Relaxed structures from a DFT study of cyclo[CCHCHCHCH] adsorbed on Rh(111) precovered with 9.9 O per nm²

They can include metastable forms and reference structures, such as a clean host or a free molecule. Learned potentials proposed many of the starting structures, and made any amorphous part.

A slab (C5H4O10Rh64), relaxed in rev-vdW-DF2 with the first 32 atoms held:
83
Lattice="10.7803 0 0 -5.3901 9.336 0 0 0 22.5" pbc="T T F"
Rh 0 1.556 6
Rh 2.695 1.556 6
Rh 5.39 1.556 6
Rh 8.085 1.556 6
Rh -1.347 3.89 6
Rh 1.347 3.89 6
Rh 4.043 3.89 6
Rh 6.738 3.89 6
Rh -2.695 6.224 6
Rh 0 6.224 6
Rh 2.695 6.224 6
Rh 5.39 6.224 6
Rh -4.043 8.558 6
Rh -1.348 8.558 6
Rh 1.348 8.558 6
Rh 4.043 8.558 6
Rh 1.347 0.778 8.2
Rh 4.043 0.778 8.2
Rh 6.738 0.778 8.2
Rh 9.433 0.778 8.2
Rh 0 3.112 8.2
Rh 2.695 3.112 8.2
Rh 5.39 3.112 8.2
Rh 8.085 3.112 8.2
Rh -1.347 5.446 8.2
Rh 1.347 5.446 8.2
Rh 4.043 5.446 8.2
Rh 6.738 5.446 8.2
Rh -2.695 7.78 8.2
Rh 0 7.78 8.2
Rh 2.695 7.78 8.2
Rh 5.39 7.78 8.2
Rh 0 0.005 10.308
Rh 2.702 0.014 10.361
Rh 5.389 0.011 10.373
Rh 8.081 0.015 10.359
Rh 1.347 2.324 10.387
Rh 9.432 2.326 10.384
Rh 4.052 2.353 10.387
Rh 6.725 2.353 10.383
Rh 0.001 4.668 10.379
Rh 2.703 4.672 10.386
Rh 5.391 4.673 10.436
Rh 8.076 4.67 10.383
Rh -1.343 7 10.374
Rh 1.346 6.999 10.375
Rh 4.053 6.995 10.386
Rh 6.73 6.993 10.377
Rh -4.059 8.621 12.478
Rh 4.051 8.628 12.473
Rh 2.668 1.559 12.593
Rh 8.098 1.558 12.586
Rh -1.299 3.86 12.592
Rh 1.279 3.86 12.583
Rh -2.69 6.26 12.585
Rh 2.674 6.264 12.584
Rh -1.392 8.525 12.572
Rh 1.383 8.526 12.573
Rh -0.005 1.497 12.732
Rh 5.384 1.51 12.816
Rh 4.003 3.932 12.811
Rh 6.758 3.929 12.801
Rh -0.011 6.217 12.87
Rh 5.382 6.363 13.107
O 3.915 0.672 13.874
O 6.855 0.672 13.874
O 2.544 3.076 13.875
O 8.216 3.071 13.874
O -0.009 4.529 13.945
O -1.476 7.09 13.925
O 1.457 7.09 13.922
O 5.382 3.117 13.954
O 3.853 5.518 13.986
O 6.91 5.513 13.985
C 5.385 7.974 14.298
C -4.213 8.777 14.576
C 4.199 8.774 14.57
C 0.699 0.81 14.833
C 10.062 0.808 14.829
H -3.274 8.383 14.974
H 3.261 8.377 14.966
H 9.437 1.598 15.246
H 1.319 1.602 15.254

A slab (C5H4O10Rh64), relaxed in rev-vdW-DF2 with the first 32 atoms held:
83
Lattice="10.7803 0 0 -5.3901 9.336 0 0 0 22.5" pbc="T T F"
Rh 0 1.556 6
Rh 2.695 1.556 6
Rh 5.39 1.556 6
Rh 8.085 1.556 6
Rh -1.347 3.89 6
Rh 1.347 3.89 6
Rh 4.043 3.89 6
Rh 6.738 3.89 6
Rh -2.695 6.224 6
Rh 0 6.224 6
Rh 2.695 6.224 6
Rh 5.39 6.224 6
Rh -4.043 8.558 6
Rh -1.348 8.558 6
Rh 1.348 8.558 6
Rh 4.043 8.558 6
Rh 1.347 0.778 8.2
Rh 4.043 0.778 8.2
Rh 6.738 0.778 8.2
Rh 9.433 0.778 8.2
Rh 0 3.112 8.2
Rh 2.695 3.112 8.2
Rh 5.39 3.112 8.2
Rh 8.085 3.112 8.2
Rh -1.347 5.446 8.2
Rh 1.347 5.446 8.2
Rh 4.043 5.446 8.2
Rh 6.738 5.446 8.2
Rh -2.695 7.78 8.2
Rh 0 7.78 8.2
Rh 2.695 7.78 8.2
Rh 5.39 7.78 8.2
Rh 0.001 0.008 10.334
Rh 2.695 0.006 10.36
Rh 5.39 0.008 10.377
Rh 8.091 0.005 10.36
Rh 1.345 2.316 10.383
Rh 4.049 2.342 10.388
Rh 6.731 2.339 10.384
Rh 9.435 2.317 10.379
Rh 0.004 4.678 10.398
Rh 2.696 4.658 10.389
Rh 5.393 4.659 10.408
Rh 8.088 4.655 10.388
Rh -1.35 7.002 10.355
Rh 1.352 7.003 10.354
Rh 4.051 6.986 10.386
Rh 6.731 6.985 10.381
Rh -4.063 8.595 12.494
Rh 4.053 8.601 12.495
Rh 2.665 1.509 12.611
Rh 8.105 1.513 12.609
Rh -1.308 3.877 12.591
Rh 1.295 3.876 12.588
Rh -2.666 6.218 12.573
Rh 2.647 6.225 12.572
Rh -1.416 8.5 12.593
Rh 1.406 8.502 12.593
Rh -0.011 6.246 12.659
Rh 4.025 3.895 12.756
Rh 6.735 3.896 12.75
Rh 5.385 1.45 12.863
Rh -0.002 1.452 13.024
Rh 5.378 6.312 12.967
O 2.594 3.076 13.839
O 8.171 3.078 13.835
O 3.906 0.631 13.911
O 6.868 0.632 13.908
O 5.383 3.098 13.93
O -0.004 3.243 13.92
O 3.874 5.49 13.93
O 6.883 5.491 13.93
O -1.401 6.975 13.895
O 1.377 6.98 13.892
C 5.38 7.832 14.258
C -4.21 8.592 14.603
C 4.193 8.598 14.604
C 0.71 0.599 14.968
C 10.06 0.602 14.968
H -3.278 8.158 14.972
H 3.259 8.168 14.973
H 1.335 1.352 15.449
H 9.439 1.358 15.449

A slab (C5H4O10Rh64), relaxed in rev-vdW-DF2 with the first 32 atoms held:
83
Lattice="10.7803 0 0 -5.3901 9.336 0 0 0 22.5" pbc="T T F"
Rh 0 1.556 6
Rh 2.695 1.556 6
Rh 5.39 1.556 6
Rh 8.085 1.556 6
Rh -1.347 3.89 6
Rh 1.347 3.89 6
Rh 4.043 3.89 6
Rh 6.738 3.89 6
Rh -2.695 6.224 6
Rh 0 6.224 6
Rh 2.695 6.224 6
Rh 5.39 6.224 6
Rh -4.043 8.558 6
Rh -1.348 8.558 6
Rh 1.348 8.558 6
Rh 4.043 8.558 6
Rh 1.347 0.778 8.2
Rh 4.043 0.778 8.2
Rh 6.738 0.778 8.2
Rh 9.433 0.778 8.2
Rh 0 3.112 8.2
Rh 2.695 3.112 8.2
Rh 5.39 3.112 8.2
Rh 8.085 3.112 8.2
Rh -1.347 5.446 8.2
Rh 1.347 5.446 8.2
Rh 4.043 5.446 8.2
Rh 6.738 5.446 8.2
Rh -2.695 7.78 8.2
Rh 0 7.78 8.2
Rh 2.695 7.78 8.2
Rh 5.39 7.78 8.2
Rh 5.388 0.001 10.334
Rh 0 0.007 10.352
Rh 1.347 2.334 10.383
Rh 4.049 2.336 10.383
Rh 6.738 2.337 10.386
Rh 9.434 2.328 10.392
Rh -2.687 4.663 10.398
Rh 0.005 4.67 10.392
Rh 2.689 4.664 10.352
Rh 5.391 4.667 10.377
Rh -4.041 7.002 10.377
Rh -1.35 7 10.387
Rh 1.356 7.009 10.376
Rh 4.032 7.008 10.369
Rh -2.694 9.329 10.383
Rh 2.693 9.325 10.376
Rh 5.41 1.602 12.632
Rh 8.054 1.593 12.581
Rh 4.089 3.899 12.62
Rh 6.726 3.92 12.589
Rh -2.728 6.219 12.588
Rh -0.048 6.232 12.582
Rh 5.404 6.216 12.565
Rh -4.027 8.513 12.62
Rh -1.377 8.518 12.632
Rh -0.048 1.552 12.745
Rh 2.688 1.56 12.67
Rh 1.327 3.933 12.745
Rh -1.458 3.954 12.733
Rh 2.697 6.279 12.663
Rh 3.996 8.528 12.663
Rh 1.348 8.557 12.697
O 4.067 0.764 13.82
O 4.107 5.448 13.84
O 5.421 7.723 13.839
O 1.373 0.706 13.854
O 9.325 0.768 13.859
O 6.745 0.859 13.868
O 2.77 3.126 13.854
O -0.095 3.167 13.897
O 1.303 5.545 13.86
O -0.067 7.733 13.869
C -2.574 4.597 14.265
C 7.041 3.911 14.797
C -2.571 5.95 14.798
H 6.991 2.836 14.978
H -1.669 6.537 14.979
C 6.346 4.871 15.638
C 7.028 6.062 15.638
H 5.435 4.651 16.192
H 6.756 6.959 16.192

A slab (C5H4O10Rh64), relaxed in rev-vdW-DF2 with the first 32 atoms held:
83
Lattice="10.7803 0 0 -5.3901 9.336 0 0 0 22.5" pbc="T T F"
Rh 0 1.556 6
Rh 2.695 1.556 6
Rh 5.39 1.556 6
Rh 8.085 1.556 6
Rh -1.347 3.89 6
Rh 1.347 3.89 6
Rh 4.043 3.89 6
Rh 6.738 3.89 6
Rh -2.695 6.224 6
Rh 0 6.224 6
Rh 2.695 6.224 6
Rh 5.39 6.224 6
Rh -4.043 8.558 6
Rh -1.348 8.558 6
Rh 1.348 8.558 6
Rh 4.043 8.558 6
Rh 1.347 0.778 8.2
Rh 4.043 0.778 8.2
Rh 6.738 0.778 8.2
Rh 9.433 0.778 8.2
Rh 0 3.112 8.2
Rh 2.695 3.112 8.2
Rh 5.39 3.112 8.2
Rh 8.085 3.112 8.2
Rh -1.347 5.446 8.2
Rh 1.347 5.446 8.2
Rh 4.043 5.446 8.2
Rh 6.738 5.446 8.2
Rh -2.695 7.78 8.2
Rh 0 7.78 8.2
Rh 2.695 7.78 8.2
Rh 5.39 7.78 8.2
Rh 10.776 0.005 10.371
Rh 1.344 2.327 10.375
Rh 4.056 2.343 10.367
Rh 6.732 2.332 10.392
Rh 9.418 2.331 10.369
Rh -2.689 4.658 10.399
Rh 0.001 4.67 10.379
Rh 2.69 4.673 10.372
Rh 5.387 4.67 10.385
Rh -1.35 6.998 10.38
Rh 1.353 7.006 10.381
Rh 4.035 7.005 10.376
Rh 6.736 6.99 10.356
Rh -2.694 9.328 10.366
Rh 0.007 9.331 10.359
Rh 2.692 9.326 10.383
Rh -4.014 8.562 12.525
Rh 2.633 1.502 12.584
Rh 0.004 1.572 12.61
Rh 5.35 1.597 12.638
Rh 8.057 1.607 12.605
Rh 4.092 3.867 12.614
Rh 6.72 3.917 12.6
Rh -2.724 6.221 12.588
Rh -0.064 6.225 12.587
Rh 5.443 6.234 12.599
Rh -1.435 8.529 12.616
Rh -1.454 3.94 12.745
Rh 1.313 3.897 12.681
Rh 2.703 6.22 12.783
Rh 4.068 8.574 12.776
Rh 1.294 8.594 12.855
O 3.955 0.753 13.838
O 2.728 3.048 13.808
O 9.441 0.882 13.855
O 6.709 0.958 13.902
O -0.055 3.101 13.868
O 1.234 5.448 13.858
O 4.185 5.381 13.861
O -0.185 7.71 13.885
O 5.588 7.792 13.863
O 2.712 7.788 13.954
C -2.599 4.544 14.268
C 7.025 3.879 14.835
C -2.58 5.912 14.777
H 6.941 2.805 15
H -1.663 6.474 14.964
C 7.041 6.043 15.642
C 6.354 4.854 15.676
H -3.989 6.947 16.194
H 5.456 4.645 16.253

A slab (O10Rh64), relaxed in rev-vdW-DF2 with the first 32 atoms held:
74
Lattice="10.7803 0 0 -5.3901 9.336 0 0 0 22.5" pbc="T T F"
Rh 0 1.556 6
Rh 2.695 1.556 6
Rh 5.39 1.556 6
Rh 8.085 1.556 6
Rh -1.347 3.89 6
Rh 1.347 3.89 6
Rh 4.043 3.89 6
Rh 6.738 3.89 6
Rh -2.695 6.224 6
Rh 0 6.224 6
Rh 2.695 6.224 6
Rh 5.39 6.224 6
Rh -4.043 8.558 6
Rh -1.348 8.558 6
Rh 1.348 8.558 6
Rh 4.043 8.558 6
Rh 1.347 0.778 8.2
Rh 4.043 0.778 8.2
Rh 6.738 0.778 8.2
Rh 9.433 0.778 8.2
Rh 0 3.112 8.2
Rh 2.695 3.112 8.2
Rh 5.39 3.112 8.2
Rh 8.085 3.112 8.2
Rh -1.347 5.446 8.2
Rh 1.347 5.446 8.2
Rh 4.043 5.446 8.2
Rh 6.738 5.446 8.2
Rh -2.695 7.78 8.2
Rh 0 7.78 8.2
Rh 2.695 7.78 8.2
Rh 5.39 7.78 8.2
Rh -0.001 0.001 10.312
Rh 2.709 0.011 10.362
Rh 5.388 0.009 10.379
Rh 8.071 0.012 10.364
Rh 1.364 2.336 10.365
Rh 4.055 2.343 10.399
Rh 6.723 2.343 10.396
Rh 9.415 2.34 10.363
Rh 0.001 4.672 10.375
Rh 2.7 4.665 10.385
Rh 5.389 4.653 10.399
Rh 8.077 4.665 10.379
Rh -1.342 6.999 10.375
Rh 1.344 6.999 10.375
Rh 4.049 6.987 10.365
Rh 6.735 6.984 10.363
Rh -0.006 1.487 12.495
Rh -4.106 8.596 12.498
Rh 4.1 8.598 12.495
Rh 2.637 1.535 12.644
Rh 8.125 1.534 12.637
Rh -1.305 3.859 12.592
Rh 1.287 3.861 12.587
Rh -2.704 6.287 12.591
Rh 2.69 6.292 12.588
Rh 5.38 6.286 12.644
Rh -1.406 8.535 12.591
Rh 1.396 8.538 12.592
Rh 5.381 1.511 12.842
Rh 6.772 3.922 12.842
Rh -0.01 6.23 12.809
Rh 3.985 3.924 12.858
O 3.897 0.663 13.899
O 6.867 0.665 13.899
O 2.509 3.059 13.902
O 8.248 3.058 13.899
O -0.01 4.557 13.913
O 3.996 5.635 13.902
O 6.765 5.631 13.899
O -1.457 7.066 13.917
O 1.439 7.067 13.913
O 5.383 3.117 13.978
